Relaxed crystal structures

Pb4Bi (R-3m), relaxed in optB86b-vdW:
{"group": "R-3m", "cell": {"a": 3.529, "c": 43.095}, "sites": [["Pb", "6c", 0, 0, 0.1997], ["Pb", "6c", 0, 0, 0.4], ["Bi", "3a", 0, 0, 0]]}

Li3In2 (R-3m), relaxed in optB86b-vdW:
{"group": "R-3m", "cell": {"a": 4.728, "c": 14.563}, "sites": [["Li", "3a", 0, 0, 0], ["Li", "6c", 0, 0, 0.4043], ["In", "6c", 0, 0, 0.2086]]}

NaSn2As2 (R-3m), relaxed in optB86b-vdW:
{"group": "R-3m", "cell": {"a": 4.037, "c": 27.58}, "sites": [["Na", "3a", 0, 0, 0], ["Sn", "6c", 0, 0, 0.2109], ["As", "6c", 0, 0, 0.4059]]}

Nb2CS2 (R-3m), relaxed in optB86b-vdW:
{"group": "R-3m", "cell": {"a": 3.271, "c": 25.683}, "sites": [["Nb", "6c", 0, 0, 0.3797], ["C", "3a", 0, 0, 0], ["S", "6c", 0, 0, 0.2233]]}

Li3Al2 (R-3m), relaxed in optB86b-vdW:
{"group": "R-3m", "cell": {"a": 4.447, "c": 14.063}, "sites": [["Li", "3a", 0, 0, 0], ["Li", "6c", 0, 0, 0.4025], ["Al", "6c", 0, 0, 0.1986]]}

MoPd4 (R-3m), relaxed in optB86b-vdW:
{"group": "R-3m", "cell": {"a": 2.765, "c": 33.908}, "sites": [["Mo", "3a", 0, 0, 0], ["Pd", "6c", 0, 0, 0.2005], ["Pd", "6c", 0, 0, 0.3984]]}

RuRh4 (R-3m), relaxed in optB86b-vdW:
{"group": "R-3m", "cell": {"a": 2.686, "c": 32.971}, "sites": [["Ru", "3a", 0, 0, 0], ["Rh", "6c", 0, 0, 0.1999], ["Rh", "6c", 0, 0, 0.3991]]}

OsPt4 (R-3m), relaxed in optB86b-vdW:
{"group": "R-3m", "cell": {"a": 2.774, "c": 33.976}, "sites": [["Os", "3a", 0, 0, 0], ["Pt", "6c", 0, 0, 0.2009], ["Pt", "6c", 0, 0, 0.3974]]}

Pt4Ag (R-3m), relaxed in optB86b-vdW:
{"group": "R-3m", "cell": {"a": 2.78, "c": 35.012}, "sites": [["Pt", "6c", 0, 0, 0.1995], ["Pt", "6c", 0, 0, 0.4011], ["Ag", "3a", 0, 0, 0]]}
